Relaxed surfaces of AlGaAs2 (P-4m2)

Miller indices refer to the conventional cell with roughly a = 4.0 Å, c = 5.6 Å. A slab's termination, or an adsorbate's site, needn't be the most stable one. Unless it was free, the lattice is the bulk crystal's, which may come from another functional.

A (100) slab (4 Al, 8 As and 4 Ga atoms), relaxed in r2SCAN+rVV10 with the first 8 atoms held:
16
Lattice="3.9697 0 0 0 5.6073 0 0 0 27.8341" pbc="T T F"
Al 0 0 10.94
As 1.985 1.397 10.94
Ga 1.985 2.804 12.925
As 0 4.21 12.925
Al 0 0 14.909
As 1.985 1.397 14.909
Ga 1.985 2.804 16.894
As 0 4.21 16.894
As 1.985 1.58 6.68
Al 0 0.392 7.342
Ga 1.985 2.75 8.857
As 0 4.185 8.934
As 1.985 1.363 18.885
Al 0 5.55 18.98
Ga 1.985 3.185 20.457
As 0 4.362 21.142

A (112) slab (7 Al, 14 As and 7 Ga atoms), relaxed in r2SCAN+rVV10:
28
Lattice="5.6141 0 0 0 7.9347 0 0 0 25.8486" pbc="T T F"
As 1.291 0.002 6.647
As 1.312 3.958 6.659
Ga 2.487 1.971 7.34
Al 2.475 5.955 7.343
Al 0.112 3.965 8.804
Ga 0.112 7.929 8.819
As 4.302 1.98 8.929
As 4.3 5.946 8.914
Al 2.888 1.979 10.937
As 1.455 3.957 10.884
Ga 2.886 5.941 10.932
As 1.463 7.93 10.896
As 4.291 1.975 12.927
Ga 0.096 3.958 12.924
As 4.291 5.941 12.922
Al 0.091 7.925 12.924
Ga 2.886 1.974 14.917
Al 2.888 5.937 14.911
As 1.455 3.958 14.964
As 1.463 7.92 14.953
As 4.3 1.97 16.935
As 4.302 5.935 16.92
Al 0.112 3.951 17.045
Ga 0.112 7.921 17.03
Al 2.475 1.961 18.506
Ga 2.487 5.945 18.509
As 1.312 3.958 19.19
As 1.291 7.913 19.202

A (001) slab (6 Al, 12 As and 6 Ga atoms), relaxed in r2SCAN+rVV10:
24
Lattice="5.6141 0 0 0 5.6141 0 0 0 30.7618" pbc="T T F"
Ga 2.807 0 8.04
As 4.414 1.607 8.154
As 1.2 4.008 8.154
Al 0 0 9.671
Al 2.807 2.807 9.671
As 1.407 1.4 11.111
As 4.207 4.214 11.111
Ga 2.807 0 12.54
Ga 0 2.807 12.528
As 4.213 1.406 13.96
As 1.401 4.208 13.96
Al 0 0 15.381
Al 2.807 2.807 15.381
As 1.406 1.401 16.802
As 4.208 4.213 16.802
Ga 2.807 0 18.234
Ga 0 2.807 18.222
As 4.214 1.407 19.651
As 1.4 4.207 19.651
Al 0 0 21.091
Al 2.807 2.807 21.091
As 1.607 1.2 22.608
As 4.008 4.414 22.608
Ga 0 2.807 22.722

A (113) slab (14 Al, 28 As and 14 Ga atoms), relaxed in r2SCAN+rVV10:
56
Lattice="5.6141 0 0 0 20.2342 0 0 0 24.8303" pbc="T T F"
As 4 1.011 6.984
Ga 4.774 18.934 7.62
As 3.886 5.066 7.71
As 2.181 10.579 7.659
As 1.619 15.075 7.78
Al 5.096 2.913 7.981
Al 2.75 12.948 8.251
Ga 3.082 17.066 8.395
Ga 4.996 6.934 8.736
As 1.386 18.895 8.768
Al 2.704 0.714 9.027
As 4.011 9.256 8.973
Al 0.323 10.798 9.365
As 1.347 2.724 9.504
As 4.603 12.823 9.759
Ga 2.695 4.736 9.859
Ga 0.382 14.86 9.927
As 1.259 6.719 10.379
As 4.416 16.665 10.442
Al 0.164 18.636 10.862
As 4.205 0.324 11.028
Al 2.742 8.613 11.003
Ga 5.536 2.307 11.457
As 1.426 10.545 11.497
Ga 3.024 12.451 11.716
As 4.122 4.314 11.874
As 1.604 14.402 12.011
Al 5.551 6.215 12.415
Al 3.038 16.333 12.415
As 1.604 18.263 12.82
As 4.122 8.117 12.957
Ga 3.024 20.214 13.114
As 1.426 1.886 13.333
Ga 5.536 10.124 13.373
Al 2.742 3.818 13.827
As 4.205 12.107 13.802
Al 0.164 14.029 13.968
As 4.416 16.001 14.388
As 1.259 5.712 14.451
Ga 0.382 17.805 14.904
Ga 2.695 7.695 14.972
As 4.603 19.842 15.072
As 1.347 9.707 15.326
Al 0.323 1.633 15.466
Al 2.704 11.717 15.803
As 4.011 3.175 15.857
Ga 4.996 5.497 16.094
As 1.386 13.77 16.063
Ga 3.082 15.599 16.435
Al 2.75 19.717 16.579
Al 5.096 9.518 16.85
As 3.886 7.364 17.12
As 1.619 17.59 17.05
As 2.181 1.852 17.171
Ga 4.774 13.732 17.21
As 4 11.42 17.846

A (100) slab (6 Al, 12 As and 6 Ga atoms), relaxed in r2SCAN+rVV10 with the first 8 atoms held:
24
Lattice="3.9697 0 0 0 5.6073 0 0 0 35.7735" pbc="T T F"
Al 0 0 14.909
As 1.985 1.397 14.909
Ga 1.985 2.804 16.894
As 0 4.21 16.894
Al 0 0 18.879
As 1.985 1.397 18.879
Ga 1.985 2.804 20.864
As 0 4.21 20.864
As 1.985 1.585 6.618
Al 0 0.403 7.291
Ga 1.985 2.765 8.787
As 0 4.195 8.885
As 1.985 1.413 10.862
Al 0 5.596 10.906
Ga 1.985 2.788 12.889
As 0 4.206 12.909
As 1.985 1.398 22.863
Al 0 5.592 22.887
Ga 1.985 2.798 24.859
As 0 4.225 24.917
As 1.985 1.375 26.868
Al 0 5.567 26.994
Ga 1.985 3.198 28.444
As 0 4.367 29.146
